Relaxed structures: Al0.625Ga0.375N/Al0.5625Ga0.4375N on GaN(0001)

Each layer is strained to the substrate's lattice, and an alloy is one quasirandom cell.

A superlattice of the two layers (30 Al, 18 Ga and 48 N atoms), relaxed in r2SCAN:
96
Lattice="6.364 0 0 -3.182 5.5114 0 0 0 30.1456" pbc="T T T"
N 1.591 0.924 0.638
N 4.773 0.924 0.692
N 0 3.666 0.652
N 3.182 3.666 0.653
Al 0.006 1.833 1.23
Al 3.177 1.833 1.23
Al -1.591 4.597 1.204
Al 1.591 4.591 1.214
N 0.003 1.793 3.128
N 3.179 1.793 3.128
N -1.59 4.638 3.102
N 1.591 4.634 3.108
Al 1.591 0.921 3.723
Al 4.773 0.921 3.716
Ga -0.001 3.674 3.711
Ga 3.183 3.674 3.711
N 1.591 0.956 5.636
N 4.773 0.957 5.631
N 0 3.637 5.663
N 3.183 3.637 5.663
Al 0 1.832 6.231
Al 3.183 1.832 6.231
Ga -1.591 4.596 6.257
Ga 1.591 4.597 6.254
N 0 1.876 8.133
N 3.183 1.876 8.133
N -1.591 4.554 8.223
N 1.591 4.553 8.222
Ga 1.591 0.928 8.769
Ga 4.773 0.927 8.769
Al 0.001 3.666 8.779
Al 3.182 3.666 8.779
N 1.591 0.925 10.73
N 4.773 0.924 10.73
N 0.001 3.666 10.687
N 3.182 3.666 10.688
Al 0 1.837 11.28
Al 3.182 1.837 11.28
Al -1.591 4.591 11.254
Al 1.591 4.591 11.256
N -0.001 1.796 13.178
N 3.183 1.795 13.178
N -1.59 4.634 13.151
N 1.591 4.635 13.155
Al 1.591 0.921 13.765
Al 4.773 0.922 13.769
Ga -0.001 3.673 13.765
Ga 3.183 3.674 13.763
N 1.59 0.958 15.676
N 4.773 0.96 15.686
N -0.002 3.636 15.717
N 3.184 3.637 15.713
Al 0.003 1.831 16.288
Al 3.179 1.832 16.283
Ga -1.592 4.601 16.306
Ga 1.592 4.598 16.3
N 0.035 1.854 18.197
N 3.146 1.857 18.189
N -1.593 4.593 18.273
N 1.593 4.553 18.259
Al 1.594 0.922 18.798
Ga 4.77 0.926 18.806
Al -0.002 3.669 18.809
Al 3.184 3.666 18.816
N 1.628 0.902 20.694
N -0.002 3.709 20.709
N 3.184 3.668 20.727
N 4.738 0.904 20.761
Ga 0.009 1.836 21.314
Al 3.173 1.838 21.308
Al -1.591 4.598 21.29
Al 1.591 4.587 21.293
N 3.142 1.816 23.209
N -1.593 4.639 23.201
N 1.59 4.593 23.192
N 0.036 1.816 23.267
Al 1.596 0.917 23.841
Ga 4.765 0.919 23.84
Ga -0.005 3.681 23.832
Ga 3.184 3.674 23.824
N 1.594 0.955 25.754
N 4.77 0.957 25.816
N -0.003 3.639 25.79
N 3.185 3.636 25.785
Al 0.009 1.834 26.367
Al 3.174 1.834 26.373
Ga -1.592 4.599 26.39
Ga 1.592 4.59 26.388
N 0.04 1.857 28.273
N 3.143 1.858 28.276
N 1.592 4.551 28.346
N -1.591 4.594 28.361
Al 1.591 0.926 28.885
Ga 4.774 0.928 28.882
Al 0 3.665 28.896
Al 3.183 3.665 28.899

A superlattice of the two layers (29 Al, 19 Ga and 48 N atoms), relaxed in r2SCAN:
96
Lattice="6.364 0 0 -3.182 5.5114 0 0 0 30.1456" pbc="T T T"
N 3.179 1.794 0.616
N -1.591 4.639 0.59
N 1.591 4.635 0.596
N 0.002 1.795 0.673
Al 1.597 0.919 1.225
Al 4.767 0.919 1.219
Ga -0.001 3.682 1.213
Ga 3.183 3.675 1.202
N 1.594 0.955 3.134
N 4.77 0.956 3.131
N -0.001 3.641 3.162
N 3.183 3.638 3.156
Al 0 1.833 3.722
Al 3.182 1.834 3.729
Ga -1.592 4.596 3.755
Ga 1.592 4.597 3.752
N 0 1.877 5.624
N 3.182 1.878 5.628
N -1.592 4.555 5.718
N 1.591 4.555 5.716
Ga 1.59 0.929 6.261
Ga 4.773 0.929 6.261
Al 0 3.667 6.271
Al 3.182 3.668 6.273
N 1.591 0.925 8.22
N 4.773 0.925 8.22
N 0 3.666 8.177
N 3.181 3.667 8.179
Al -1.591 4.591 8.743
Al 1.59 4.592 8.745
Al -0.001 1.838 8.77
Al 3.182 1.837 8.77
N -1.591 4.635 10.638
N 1.59 4.635 10.642
N -0.001 1.796 10.665
N 3.182 1.796 10.665
Ga 3.183 3.674 11.248
Al 1.591 0.922 11.251
Al 4.773 0.923 11.256
Ga -0.001 3.674 11.251
N 1.59 0.958 13.162
N 4.773 0.96 13.17
N -0.002 3.636 13.203
N 3.184 3.637 13.198
Al 0.003 1.831 13.771
Al 3.179 1.832 13.767
Ga -1.593 4.601 13.79
Ga 1.592 4.597 13.785
N 0.035 1.854 15.679
N 3.146 1.857 15.671
N 1.593 4.553 15.741
N -1.593 4.593 15.755
Al 1.594 0.922 16.278
Ga 4.77 0.926 16.288
Al -0.002 3.669 16.29
Al 3.184 3.666 16.297
N 1.628 0.902 18.173
N 4.738 0.904 18.241
N -0.001 3.709 18.188
N 3.184 3.668 18.206
Ga 0.01 1.836 18.793
Al 3.173 1.837 18.786
Al -1.591 4.597 18.769
Al 1.591 4.586 18.773
N 0.037 1.815 20.744
N 3.142 1.814 20.685
N -1.591 4.638 20.678
N 1.59 4.593 20.669
Al 1.597 0.916 21.318
Ga 4.765 0.919 21.318
Ga -0.004 3.68 21.309
Ga 3.185 3.672 21.296
N 1.594 0.955 23.229
N 4.771 0.957 23.292
N -0.003 3.637 23.265
N 3.186 3.634 23.254
Al 0.009 1.833 23.844
Al 3.174 1.835 23.846
Ga -1.593 4.598 23.86
Ga 1.594 4.588 23.858
N 3.143 1.86 25.746
N 0.04 1.856 25.751
N 1.594 4.548 25.813
N -1.593 4.592 25.828
Ga 4.771 0.925 26.349
Al 1.595 0.923 26.354
Al 0 3.668 26.364
Al 3.183 3.665 26.373
N 1.629 0.903 28.248
N 4.738 0.903 28.301
N 0.001 3.708 28.262
N 3.183 3.667 28.281
Al -1.59 4.597 28.835
Al 1.592 4.59 28.844
Ga 0.007 1.833 28.863
Al 3.178 1.835 28.86
